Relaxed structures from a DFT study of these cases:
- interstitial Cl in Zr2Si (I4/mcm)
- off-center Cl on Zr's site in Zr2Si (I4/mcm)
- Cl on Si's site in Zr2Si (I4/mcm)

They can include metastable forms and reference structures, such as a clean host or a free molecule. Learned potentials proposed many of the starting structures, and made any amorphous part.

A periodic cell (ClSi64Zr128), relaxed in r2SCAN:
193
Lattice="-13.2533 0 -10.6049 0 13.2533 -10.6049 0 -13.2533 -10.6049" pbc="T T T"
Si -13.212 0.08 -30.437
Si -13.245 0.014 -27.84
Zr -12.209 -4.357 -26.527
Zr -10.98 -1.04 -26.511
Zr -8.892 1.048 -26.51
Zr -12.207 2.269 -26.507
Si -9.944 -3.312 -25.189
Si -13.252 -0.004 -25.189
Si -6.629 0.004 -25.187
Si -9.936 3.311 -25.187
Zr -12.206 -8.882 -23.866
Zr -10.992 -5.578 -23.867
Zr -7.687 -4.365 -23.861
Zr -12.212 -2.272 -23.867
Zr -5.615 -2.264 -23.876
Zr -8.898 -1.045 -23.861
Zr -10.985 1.042 -23.861
Zr -7.67 2.27 -23.861
Zr -12.204 4.325 -23.876
Si -13.233 6.516 -22.562
Si -9.949 -3.313 -22.54
Si -6.634 0.004 -22.537
Si -9.936 3.306 -22.537
Zr -12.199 -10.942 -21.21
Zr -10.991 -7.668 -21.21
Zr -8.911 -5.58 -21.21
Zr -12.211 -4.356 -21.21
Zr -5.622 -4.385 -21.21
Zr -7.688 -2.265 -21.21
Zr -10.988 -1.048 -21.21
Zr -4.371 -1.024 -21.21
Zr -8.899 1.041 -21.21
Zr -2.258 1.093 -21.21
Zr -12.205 2.252 -21.21
Zr -5.576 2.268 -21.21
Zr -7.672 4.364 -21.21
Zr -10.964 5.569 -21.21
Zr -8.847 7.682 -21.21
Zr -11.844 8.802 -21.21
Si -9.938 -9.93 -19.88
Si -6.66 -6.638 -19.864
Si -9.949 -3.313 -19.88
Si -3.424 -3.293 -19.858
Si -6.634 0.004 -19.883
Si -9.936 3.306 -19.883
Si -3.314 3.326 -19.879
Si -13.233 6.516 -19.858
Si -6.614 6.626 -19.879
Si -9.86 9.982 -19.832
Zr -7.678 -10.992 -18.553
Zr -12.206 -8.882 -18.553
Zr -10.992 -5.578 -18.552
Zr -7.687 -4.365 -18.559
Zr -12.212 -2.272 -18.553
Zr -8.898 -1.045 -18.558
Zr -2.259 -1.044 -18.55
Zr -10.985 1.042 -18.558
Zr -4.365 1.056 -18.559
Zr -7.67 2.27 -18.559
Zr -5.582 4.358 -18.559
Zr -8.884 5.575 -18.559
Zr -10.984 7.681 -18.55
Zr -12.181 11.012 -18.559
Zr -10.967 -12.19 -18.549
Zr -5.6 -8.914 -18.545
Zr -8.91 -7.669 -18.549
Zr -4.386 -5.596 -18.549
Zr -5.615 -2.264 -18.544
Zr -1.044 2.3 -18.544
Zr -12.204 4.325 -18.544
Zr -7.64 8.896 -18.544
Si -9.941 -9.933 -17.223
Si -6.64 -6.634 -17.229
Si -9.944 -3.312 -17.231
Si -3.324 -3.323 -17.233
Si -13.252 -0.004 -17.231
Si -6.629 0.004 -17.232
Si -9.936 3.311 -17.232
Si -3.319 3.316 -17.231
Si -6.624 6.621 -17.231
Si -9.926 9.949 -17.235
Zr -5.583 -10.988 -15.903
Zr -7.675 -8.896 -15.903
Zr -10.986 -7.669 -15.898
Zr -4.363 -7.676 -15.914
Zr -8.896 -5.58 -15.901
Zr -2.277 -5.591 -15.913
Zr -12.209 -4.357 -15.893
Zr -5.585 -4.363 -15.908
Zr -7.671 -2.267 -15.913
Zr -1.043 -2.269 -15.922
Zr -10.98 -1.04 -15.909
Zr -4.356 -1.046 -15.917
Zr -8.892 1.048 -15.91
Zr -2.266 1.044 -15.914
Zr -12.207 2.269 -15.913
Zr -5.583 2.265 -15.912
Zr -7.675 4.357 -15.912
Zr -1.049 4.355 -15.907
Zr -10.986 5.584 -15.917
Zr -4.363 5.577 -15.901
Zr -8.896 7.674 -15.914
Zr -2.277 7.662 -15.902
Zr -5.585 8.891 -15.907
Zr -7.671 10.986 -15.902
Si -3.319 -9.937 -14.584
Si -6.624 -6.632 -14.584
Si -0.003 -6.624 -14.594
Si -9.926 -3.305 -14.58
Si -3.31 -3.316 -14.594
Si -13.245 0.014 -14.58
Si -6.62 -0.001 -14.592
Si -9.941 3.32 -14.592
Si -3.32 3.3 -14.586
Si -6.64 6.62 -14.586
Si -0.009 6.616 -14.582
Si -3.324 9.93 -14.582
Zr -4.365 -12.197 -13.256
Zr -1.044 -10.953 -13.271
Zr -5.582 -8.896 -13.255
Zr -8.884 -7.679 -13.256
Zr -2.267 -7.666 -13.262
Zr -10.984 -5.573 -13.265
Zr -4.353 -5.581 -13.262
Zr -7.64 -4.357 -13.271
Zr -1.043 -4.356 -13.268
Zr -5.569 -2.266 -13.261
Zr -12.181 -2.241 -13.255
Zr -2.265 -1.052 -13.262
Zr -8.877 -1.027 -13.266
Zr -4.356 1.03 -13.265
Zr -10.967 1.063 -13.266
Zr -7.678 2.262 -13.261
Zr -1.051 2.253 -13.256
Zr -5.6 4.34 -13.27
Zr -8.91 5.584 -13.265
Zr -2.283 5.554 -13.266
Zr -4.386 7.657 -13.266
Zr -1.078 8.862 -13.196
Si -9.86 -3.272 -11.983
Si -13.212 0.08 -11.983
Si -3.324 3.28 -11.95
Si -6.66 6.616 -11.95
Si -3.424 9.961 -11.957
Si -3.314 -9.927 -11.936
Si -6.614 -6.627 -11.936
Si -0.002 -6.62 -11.932
Si -3.306 -3.315 -11.932
Si -6.617 0.002 -11.935
Si 0 -0.009 -11.935
Si -9.938 3.323 -11.935
Zr -1.047 -8.879 -10.605
Zr -4.353 -7.666 -10.605
Zr -2.265 -5.578 -10.605
Zr -5.566 -4.36 -10.605
Zr -7.628 -2.259 -10.605
Zr -1.043 -2.271 -10.605
Zr -4.354 -1.051 -10.605
Zr -10.979 -1.039 -10.605
Zr -2.267 1.029 -10.605
Zr -8.883 1.057 -10.605
Zr -5.587 2.258 -10.605
Zr -1.072 4.318 -10.605
Zr -7.682 4.353 -10.605
Zr -4.472 5.468 -10.605
Zr -2.561 7.379 -10.605
Cl -0.903 9.037 -10.605
Zr -1.138 11.349 -10.605
Si -0.002 -6.62 -9.278
Si -3.306 -3.315 -9.278
Si -6.617 0.002 -9.275
Si 0 -0.009 -9.275
Si -3.324 3.28 -9.259
Zr -1.051 2.253 -7.954
Zr -1.078 8.862 -8.013
Zr -2.267 -7.666 -7.948
Zr -4.353 -5.581 -7.948
Zr -1.043 -4.356 -7.942
Zr -5.569 -2.266 -7.949
Zr -2.265 -1.052 -7.947
Zr -8.877 -1.027 -7.944
Zr -4.356 1.03 -7.944
Zr -2.283 5.554 -7.944
Si -0.003 -6.624 -6.616
Si -3.31 -3.316 -6.616
Si -6.62 -0.001 -6.618
Si -3.32 3.3 -6.624
Si -0.009 6.616 -6.628
Zr -1.043 -2.269 -5.288
Zr -4.356 -1.046 -5.293
Zr -2.266 1.044 -5.296
Zr -1.049 4.355 -5.303
Zr -2.259 -1.044 -2.66

A periodic cell (ClSi64Zr128), relaxed in r2SCAN:
193
Lattice="-13.2533 0 -10.6049 0 13.2533 -10.6049 0 -13.2533 -10.6049" pbc="T T T"
Si -13.236 0.052 -30.451
Zr -12.2 -2.26 -29.154
Si -13.249 0.015 -27.817
Zr -12.207 -4.359 -26.497
Zr -10.98 -1.04 -26.501
Zr -8.893 1.047 -26.511
Zr -12.202 2.272 -26.505
Si -9.937 -3.311 -25.183
Si -13.251 0.003 -25.183
Si -6.629 0.007 -25.186
Si -9.933 3.311 -25.186
Si -13.236 6.575 -25.225
Zr -10.985 -5.581 -23.857
Zr -12.209 -2.269 -23.86
Zr -5.594 -2.261 -23.862
Zr -8.895 -1.044 -23.86
Zr -10.984 1.045 -23.86
Zr -4.366 1.053 -23.856
Zr -7.671 2.269 -23.858
Zr -12.201 4.346 -23.862
Zr -8.887 5.573 -23.856
Si -9.94 -3.313 -22.535
Si -6.631 0.004 -22.533
Si -9.936 3.309 -22.533
Zr -12.201 -10.972 -21.209
Zr -10.984 -7.672 -21.211
Zr -8.895 -5.583 -21.211
Zr -12.209 -4.357 -21.211
Zr -5.594 -4.365 -21.209
Zr -7.675 -2.266 -21.211
Zr -10.985 -1.045 -21.214
Zr -4.381 -1.041 -21.201
Zr -8.897 1.043 -21.209
Zr -2.272 1.068 -21.201
Zr -12.206 2.265 -21.211
Zr -5.583 2.269 -21.207
Zr -7.671 4.357 -21.207
Zr -10.981 5.559 -21.201
Zr -8.872 7.668 -21.201
Zr -12.041 8.728 -20.965
Si -9.933 -9.938 -19.885
Si -13.251 -6.629 -19.888
Si -6.629 -6.633 -19.885
Si -9.937 -3.315 -19.888
Si -6.63 0.003 -19.883
Si -9.937 3.31 -19.883
Si -3.316 3.317 -19.883
Si -6.623 6.624 -19.883
Si -3.365 -3.331 -19.846
Si -9.888 9.957 -19.846
Zr -10.977 -12.202 -18.553
Zr -12.202 -8.899 -18.566
Zr -8.893 -7.673 -18.56
Zr -10.98 -5.587 -18.569
Zr -4.365 -5.589 -18.553
Zr -7.668 -4.364 -18.566
Zr -12.207 -2.267 -18.574
Zr -8.888 -1.044 -18.567
Zr -10.984 1.051 -18.567
Zr -4.371 1.057 -18.553
Zr -7.67 2.27 -18.561
Zr -5.583 4.357 -18.561
Zr -8.883 5.569 -18.553
Zr -1.053 -4.366 -18.549
Zr -5.6 -2.266 -18.546
Zr -2.298 -1.015 -18.503
Zr -1.048 2.286 -18.546
Zr -12.206 4.34 -18.546
Zr -10.955 7.642 -18.503
Zr -7.654 8.892 -18.546
Si -13.249 -6.642 -17.253
Si -9.925 -3.317 -17.253
Si -9.935 -9.94 -17.233
Si -6.627 -6.631 -17.233
Si -3.329 -3.317 -17.213
Si -6.627 0.006 -17.233
Si -9.934 3.313 -17.233
Si -3.319 3.313 -17.233
Si -6.627 6.621 -17.233
Si -9.925 9.944 -17.213
Zr -10.955 -1.015 -15.963
Zr -2.298 7.642 -15.963
Zr -5.583 -10.984 -15.908
Zr -7.671 -8.896 -15.908
Zr -10.977 -7.678 -15.913
Zr -4.36 -7.673 -15.906
Zr -8.888 -5.589 -15.913
Zr -2.273 -5.587 -15.897
Zr -12.2 -4.366 -15.917
Zr -5.585 -4.364 -15.9
Zr -7.654 -2.266 -15.92
Zr -1.046 -2.267 -15.892
Zr -4.365 -1.044 -15.899
Zr -8.883 1.057 -15.913
Zr -2.269 1.051 -15.899
Zr -12.206 2.286 -15.92
Zr -5.583 2.27 -15.905
Zr -1.048 4.34 -15.92
Zr -7.67 4.357 -15.905
Zr -10.984 5.575 -15.899
Zr -4.371 5.569 -15.913
Zr -8.888 7.671 -15.899
Zr -5.6 8.892 -15.92
Zr -7.668 10.991 -15.9
Si -3.32 -9.938 -14.581
Si -6.625 -6.633 -14.581
Si -0.002 -6.629 -14.578
Si -9.888 -3.331 -14.62
Si -3.316 -3.315 -14.578
Si -6.623 0.003 -14.583
Si -9.937 3.317 -14.583
Si -3.316 3.31 -14.583
Si -6.63 6.624 -14.583
Si -3.365 9.957 -14.62
Zr -12.041 -2.101 -13.501
Zr -1.212 8.728 -13.501
Zr -1.052 -10.972 -13.257
Zr -5.583 -8.896 -13.253
Zr -2.27 -7.672 -13.255
Zr -10.966 -5.6 -13.282
Zr -4.358 -5.583 -13.255
Zr -7.659 -4.365 -13.257
Zr -1.044 -4.357 -13.255
Zr -5.579 -2.266 -13.255
Zr -8.872 -1.041 -13.265
Zr -2.268 -1.045 -13.253
Zr -4.356 1.043 -13.257
Zr -10.981 1.068 -13.265
Zr -7.671 2.269 -13.259
Zr -1.047 2.265 -13.255
Zr -12.206 4.361 -13.255
Zr -5.583 4.357 -13.259
Zr -8.897 5.584 -13.257
Zr -2.272 5.559 -13.265
Zr -4.381 7.668 -13.265
Zr -7.675 8.893 -13.255
Si -3.317 -9.936 -11.928
Si -6.622 -6.63 -11.928
Si 0 -6.627 -11.931
Si -9.898 -3.313 -11.931
Si -3.313 -3.313 -11.931
Si -6.622 0.004 -11.933
Si 0 0 -11.931
Si -9.936 3.318 -11.933
Si -3.317 3.309 -11.933
Si -6.631 6.623 -11.933
Si 0 6.585 -11.931
Si -3.355 9.94 -11.931
Cl 0 9.94 -11.931
Zr -1.047 -8.892 -10.606
Zr -4.356 -7.669 -10.604
Zr -2.268 -5.581 -10.609
Zr -5.579 -4.36 -10.606
Zr -7.659 -2.261 -10.604
Zr -1.044 -2.269 -10.606
Zr -10.966 -1.026 -10.579
Zr -4.358 -1.044 -10.606
Zr -2.27 1.045 -10.606
Zr -8.887 1.053 -10.61
Zr -5.583 2.269 -10.608
Zr -1.052 4.346 -10.604
Zr -7.671 4.357 -10.608
Zr -4.367 5.573 -10.61
Zr -2.287 7.653 -10.579
Zr -1.212 11.152 -10.36
Si -3.316 -3.311 -9.283
Si -6.625 0.007 -9.28
Si -0.002 0.003 -9.283
Si -3.32 3.311 -9.28
Si -0.017 6.575 -9.241
Zr -2.269 -7.678 -7.962
Zr -4.365 -5.582 -7.962
Zr -1.046 -4.359 -7.969
Zr -5.585 -2.262 -7.961
Zr -2.273 -1.04 -7.965
Zr -4.36 1.047 -7.955
Zr -7.671 2.269 -7.953
Zr -1.051 2.272 -7.961
Zr -5.583 4.357 -7.953
Zr -8.888 -1.037 -7.948
Zr -2.276 5.575 -7.948
Si -3.329 -3.309 -6.649
Si -6.627 0.005 -6.628
Si -0.004 0.015 -6.649
Si -3.318 3.313 -6.628
Si -0.004 6.611 -6.608
Zr -1.053 -2.26 -5.312
Zr -4.365 -1.037 -5.308
Zr -2.276 1.052 -5.308
Zr -1.051 4.355 -5.295
Si -0.017 0.052 -4.015
Zr -2.287 -1.026 -2.677
Si 0 0.042 -1.326

A periodic cell (ClSi64Zr127), relaxed in r2SCAN:
192
Lattice="-13.2533 0 -10.6049 0 13.2533 -10.6049 0 -13.2533 -10.6049" pbc="T T T"
Zr -12.208 -4.356 -26.51
Zr -10.985 -1.045 -26.52
Zr -8.899 1.041 -26.519
Zr -12.209 2.268 -26.514
Si -13.252 -6.624 -25.187
Si -9.94 -3.313 -25.188
Si -6.632 0.002 -25.19
Si -9.938 3.308 -25.19
Zr -10.984 -5.58 -23.86
Zr -12.207 -2.267 -23.863
Zr -8.896 -1.046 -23.863
Zr -10.986 1.044 -23.863
Zr -7.675 2.265 -23.861
Zr -12.201 4.365 -23.863
Si -9.939 -3.312 -22.535
Si -6.633 0.001 -22.534
Si -9.939 3.307 -22.534
Si -13.247 6.637 -22.543
Zr -12.209 -10.96 -21.202
Zr -10.986 -7.675 -21.213
Zr -8.893 -5.581 -21.212
Zr -12.207 -4.357 -21.215
Zr -5.576 -4.359 -21.21
Zr -7.671 -2.27 -21.21
Zr -10.985 -1.045 -21.207
Zr -4.369 -1.042 -21.208
Zr -8.899 1.041 -21.207
Zr -2.299 1.066 -21.191
Zr -12.21 2.269 -21.21
Zr -5.586 2.269 -21.204
Zr -7.671 4.354 -21.204
Zr -10.982 5.571 -21.208
Zr -8.874 7.641 -21.191
Zr -12.151 8.829 -21.15
Si -9.935 -9.943 -19.889
Si -13.251 -6.624 -19.888
Si -6.624 -6.627 -19.888
Si -9.938 -3.315 -19.883
Si -3.322 -3.306 -19.871
Si -6.633 -0.002 -19.879
Si -0.018 0.016 -19.888
Si -9.942 3.307 -19.879
Si -3.32 3.323 -19.874
Si -13.246 6.618 -19.871
Si -6.617 6.62 -19.874
Si -9.924 9.922 -19.888
Zr -10.991 -12.22 -18.581
Zr -12.207 -8.893 -18.562
Zr -8.891 -7.678 -18.562
Zr -10.979 -5.584 -18.561
Zr -4.357 -5.579 -18.56
Zr -7.669 -4.363 -18.563
Zr -5.587 -2.268 -18.553
Zr -4.371 1.053 -18.55
Zr -7.677 2.263 -18.552
Zr -1.049 2.278 -18.553
Zr -12.208 4.353 -18.553
Zr -8.887 5.569 -18.55
Zr -7.662 8.891 -18.553
Zr -12.205 10.988 -18.589
Zr -12.205 -2.265 -18.54
Zr -8.902 -1.05 -18.544
Zr -2.281 -1.03 -18.543
Zr -10.99 1.038 -18.544
Zr -5.584 4.356 -18.55
Zr -10.97 7.658 -18.543
Si -9.943 -9.947 -17.239
Si -13.251 -6.628 -17.242
Si -6.625 -6.63 -17.238
Si -9.929 -3.32 -17.237
Si -3.313 -3.31 -17.23
Si -6.634 -0.002 -17.224
Si -0.003 0.003 -17.232
Si -9.942 3.306 -17.224
Si -3.314 3.318 -17.227
Si -13.25 6.627 -17.23
Si -6.622 6.626 -17.227
Si -9.937 9.937 -17.232
Zr -12.204 -4.379 -15.962
Zr -5.588 -10.985 -15.914
Zr -7.672 -8.901 -15.914
Zr -10.984 -7.675 -15.909
Zr -4.357 -7.67 -15.915
Zr -8.892 -5.593 -15.906
Zr -2.267 -5.58 -15.908
Zr -5.577 -4.363 -15.908
Zr -7.673 -2.276 -15.903
Zr -1.043 -2.268 -15.905
Zr -11.012 -1.072 -15.88
Zr -4.363 -1.044 -15.903
Zr -8.913 1.027 -15.898
Zr -2.269 1.05 -15.902
Zr -12.216 2.267 -15.903
Zr -5.581 2.269 -15.903
Zr -7.671 4.359 -15.903
Zr -1.043 4.359 -15.908
Zr -10.984 5.577 -15.903
Zr -4.356 5.584 -15.901
Zr -8.89 7.671 -15.902
Zr -2.264 7.676 -15.927
Zr -5.581 8.897 -15.908
Zr -7.672 10.984 -15.909
Si -3.325 -9.933 -14.591
Si -6.619 -6.638 -14.591
Si -9.943 -3.326 -14.568
Si -3.311 -3.312 -14.582
Si -6.625 0.001 -14.583
Si 0 0 -14.583
Si -9.939 3.315 -14.583
Si -3.311 3.318 -14.578
Si -6.622 6.629 -14.578
Si 0.001 6.637 -14.579
Si -3.303 9.941 -14.579
Zr -4.375 -12.192 -13.254
Zr -1.068 -10.958 -13.271
Zr -5.585 -8.898 -13.259
Zr -8.878 -7.688 -13.254
Zr -2.269 -7.668 -13.258
Zr -10.962 -5.602 -13.278
Zr -4.355 -5.582 -13.258
Zr -7.644 -4.381 -13.271
Zr -1.043 -4.357 -13.257
Zr -5.58 -2.268 -13.256
Zr -8.866 -1.057 -13.257
Zr -2.267 -1.044 -13.255
Zr -4.356 1.048 -13.257
Zr -10.997 1.074 -13.257
Zr -7.678 2.262 -13.254
Zr -1.043 2.27 -13.256
Zr -12.208 4.36 -13.256
Zr -5.581 4.359 -13.256
Zr -8.892 5.584 -13.257
Zr -2.262 5.586 -13.258
Zr -4.354 7.678 -13.258
Zr -7.67 8.897 -13.256
Zr -1.072 8.868 -13.269
Zr -5.575 10.993 -13.258
Cl -12.666 -2.726 -12.412
Si -3.324 -9.929 -11.927
Si -6.616 -6.637 -11.927
Si 0.001 -6.624 -11.932
Si -9.796 -3.37 -11.906
Si -3.311 -3.312 -11.932
Si -6.623 0.003 -11.93
Si 0.001 0.001 -11.93
Si -9.937 3.317 -11.93
Si -3.311 3.316 -11.933
Si -6.624 6.629 -11.933
Si -3.303 9.946 -11.938
Zr -11.066 -1.126 -10.692
Zr -1.055 -8.883 -10.604
Zr -4.355 -7.668 -10.599
Zr -2.268 -5.581 -10.61
Zr -5.57 -4.368 -10.604
Zr -7.647 -2.269 -10.597
Zr -1.043 -2.267 -10.61
Zr -4.361 -1.046 -10.608
Zr -8.91 1.03 -10.618
Zr -2.267 1.047 -10.607
Zr -5.581 2.27 -10.607
Zr -7.67 4.359 -10.607
Zr -1.046 4.364 -10.605
Zr -4.355 5.585 -10.609
Zr -2.255 7.685 -10.605
Zr -1.111 11.042 -10.545
Si -3.31 -3.311 -9.283
Si -6.63 0.005 -9.285
Si -0.002 0.002 -9.278
Si -3.314 3.316 -9.283
Zr -2.268 -7.669 -7.954
Zr -4.356 -5.581 -7.954
Zr -1.046 -4.359 -7.954
Zr -5.58 -2.267 -7.957
Zr -8.907 -1.051 -7.976
Zr -2.271 -1.039 -7.956
Zr -4.365 1.049 -7.957
Zr -7.676 2.264 -7.961
Zr -1.05 2.271 -7.958
Zr -5.583 4.357 -7.96
Zr -2.266 5.583 -7.955
Zr -1.043 8.897 -7.96
Si -3.314 -3.311 -6.637
Si -6.633 -0.003 -6.634
Si -0.007 0.011 -6.632
Si -3.317 3.315 -6.633
Zr -1.066 -2.264 -5.357
Zr -4.362 -1.044 -5.304
Zr -2.28 1.048 -5.301
Zr -1.05 4.363 -5.303
Si -0.013 -0.003 -3.963
Zr -2.288 -1.022 -2.673
Si -0.057 0.144 -1.301

A periodic cell (ClSi63Zr128), relaxed in r2SCAN:
192
Lattice="-13.2533 0 -10.6049 0 13.2533 -10.6049 0 -13.2533 -10.6049" pbc="T T T"
Zr -12.207 -4.362 -26.507
Zr -10.981 -1.045 -26.498
Zr -8.891 1.046 -26.507
Zr -12.209 2.272 -26.498
Si -13.252 -6.633 -25.185
Si -9.937 -3.316 -25.183
Si -6.62 0.002 -25.185
Si -9.937 3.317 -25.183
Zr -10.984 -5.586 -23.86
Zr -12.207 -2.273 -23.86
Zr -8.889 -1.047 -23.86
Zr -10.98 1.047 -23.86
Zr -7.667 2.269 -23.86
Zr -12.207 4.364 -23.86
Si -9.937 -3.316 -22.535
Si -6.618 0 -22.535
Si -9.937 3.316 -22.535
Zr -12.198 -10.999 -21.178
Zr -10.989 -7.681 -21.211
Zr -8.895 -5.584 -21.211
Zr -12.207 -4.364 -21.211
Zr -5.577 -4.357 -21.213
Zr -7.667 -2.269 -21.211
Zr -10.98 -1.047 -21.211
Zr -4.342 -1.036 -21.21
Zr -8.889 1.047 -21.211
Zr -2.254 1.055 -21.178
Zr -12.207 2.273 -21.211
Zr -5.572 2.264 -21.211
Zr -7.669 4.359 -21.211
Zr -10.984 5.586 -21.211
Zr -8.896 7.676 -21.213
Zr -12.218 8.911 -21.21
Si -9.941 -9.94 -19.885
Si -6.627 -6.627 -19.887
Si -9.937 -3.317 -19.888
Si -3.312 -3.313 -19.885
Si -6.62 -0.002 -19.886
Si -9.937 3.316 -19.888
Si -3.313 3.312 -19.885
Si -13.252 6.633 -19.886
Si -6.627 6.627 -19.887
Si -9.94 9.941 -19.885
Si 0 0 -19.664
Zr -7.674 -10.987 -18.556
Zr -12.204 -8.894 -18.558
Zr -8.895 -7.674 -18.56
Zr -10.984 -5.585 -18.562
Zr -4.359 -5.58 -18.56
Zr -7.67 -4.359 -18.56
Zr -1.049 -4.359 -18.558
Zr -12.209 -2.272 -18.573
Zr -5.579 -2.267 -18.556
Zr -8.891 -1.046 -18.564
Zr -10.981 1.045 -18.573
Zr -4.359 1.049 -18.558
Zr -7.668 2.269 -18.562
Zr -12.207 4.362 -18.564
Zr -5.58 4.359 -18.56
Zr -8.894 5.584 -18.56
Zr -2.267 5.579 -18.556
Zr -10.987 7.674 -18.556
Zr -7.674 8.895 -18.56
Zr -8.894 12.204 -18.558
Zr -10.97 -12.202 -18.549
Zr -2.284 -1.051 -18.549
Zr -1.051 2.284 -18.549
Zr -12.202 10.97 -18.549
Si -9.94 -9.937 -17.225
Si -6.627 -6.627 -17.233
Si -9.94 -3.316 -17.241
Si -3.314 -3.316 -17.225
Si -6.627 0.001 -17.233
Si 0 0 -17.21
Si -9.937 3.314 -17.241
Si -3.316 3.314 -17.225
Si -6.627 6.627 -17.233
Si -9.937 9.94 -17.225
Zr -5.579 -10.987 -15.91
Zr -7.67 -8.894 -15.906
Zr -10.984 -7.668 -15.904
Zr -4.359 -7.674 -15.906
Zr -8.895 -5.58 -15.906
Zr -2.269 -5.585 -15.904
Zr -12.204 -4.359 -15.908
Zr -5.584 -4.359 -15.906
Zr -7.674 -2.267 -15.91
Zr -1.045 -2.272 -15.893
Zr -10.97 -1.051 -15.917
Zr -4.362 -1.046 -15.902
Zr -8.894 1.049 -15.908
Zr -2.272 1.045 -15.893
Zr -12.202 2.284 -15.917
Zr -5.585 2.269 -15.904
Zr -7.674 4.359 -15.906
Zr -1.046 4.362 -15.902
Zr -10.987 5.579 -15.91
Zr -4.359 5.584 -15.906
Zr -8.894 7.67 -15.906
Zr -2.267 7.674 -15.91
Zr -5.58 8.895 -15.906
Zr -7.668 10.984 -15.904
Si -3.312 -9.94 -14.581
Si -6.627 -6.627 -14.579
Si -9.941 -3.313 -14.581
Si -3.316 -3.317 -14.578
Si -6.633 -0.002 -14.58
Si 0 0 -14.553
Si -9.94 3.312 -14.581
Si -3.317 3.316 -14.578
Si -6.627 6.627 -14.579
Si -0.002 6.633 -14.58
Si -3.313 9.941 -14.581
Zr -4.342 -12.218 -13.256
Zr -5.577 -8.896 -13.253
Zr -8.895 -7.669 -13.255
Zr -2.264 -7.681 -13.255
Zr -10.989 -5.572 -13.255
Zr -4.359 -5.584 -13.255
Zr -7.676 -4.357 -13.253
Zr -1.047 -4.364 -13.255
Zr -12.198 -2.254 -13.288
Zr -5.586 -2.269 -13.255
Zr -8.911 -1.036 -13.256
Zr -2.273 -1.047 -13.255
Zr -4.364 1.047 -13.255
Zr -10.999 1.055 -13.288
Zr -7.681 2.264 -13.255
Zr -1.047 2.273 -13.255
Zr -12.218 4.342 -13.256
Zr -5.584 4.359 -13.255
Zr -8.896 5.577 -13.253
Zr -2.269 5.586 -13.255
Zr -4.357 7.676 -13.253
Zr -7.669 8.895 -13.255
Zr -1.036 8.911 -13.256
Zr -5.572 10.989 -13.255
Si -3.303 -9.951 -11.931
Si -6.627 -6.627 -11.931
Si 0 -6.635 -11.931
Si -9.951 -3.303 -11.931
Si -3.316 -3.316 -11.931
Si -6.635 0 -11.931
Si 0 0 -11.931
Si -9.951 3.303 -11.931
Si -3.316 3.316 -11.931
Si -6.627 6.627 -11.931
Si 0 6.635 -11.931
Si -3.303 9.951 -11.931
Zr -1.036 -8.911 -10.606
Zr -4.357 -7.676 -10.608
Zr -2.269 -5.586 -10.606
Zr -5.584 -4.359 -10.606
Zr -7.681 -2.264 -10.606
Zr -1.047 -2.273 -10.606
Zr -10.999 -1.055 -10.573
Zr -4.364 -1.047 -10.606
Zr -8.911 1.036 -10.606
Zr -2.273 1.047 -10.606
Zr -5.586 2.269 -10.606
Zr -7.676 4.357 -10.608
Zr -1.047 4.364 -10.606
Zr -4.359 5.584 -10.606
Zr -2.264 7.681 -10.606
Zr -1.055 10.999 -10.573
Si -0.002 -6.633 -9.281
Si -3.317 -3.316 -9.283
Si -6.633 0.002 -9.281
Si 0 0 -9.308
Si -3.316 3.317 -9.283
Zr -4.359 -5.584 -7.955
Zr -1.046 -4.362 -7.959
Zr -5.585 -2.269 -7.957
Zr -2.272 -1.045 -7.968
Zr -4.362 1.046 -7.959
Zr -1.045 2.272 -7.968
Zr -5.584 4.359 -7.955
Zr -2.269 5.585 -7.957
Si 0 0 -6.652
Si 0.001 -6.627 -6.628
Si -3.316 -3.314 -6.636
Si -6.627 -0.001 -6.628
Si -3.314 3.316 -6.636
Si -0.001 6.627 -6.628
Zr -1.051 -2.284 -5.312
Zr -4.359 -1.049 -5.303
Zr -2.284 1.051 -5.312
Zr -1.049 4.359 -5.303
Si 0 0 -4.197
Zr -2.254 -1.055 -2.683
Zr -1.055 2.254 -2.683
Cl 0 0 -1.326
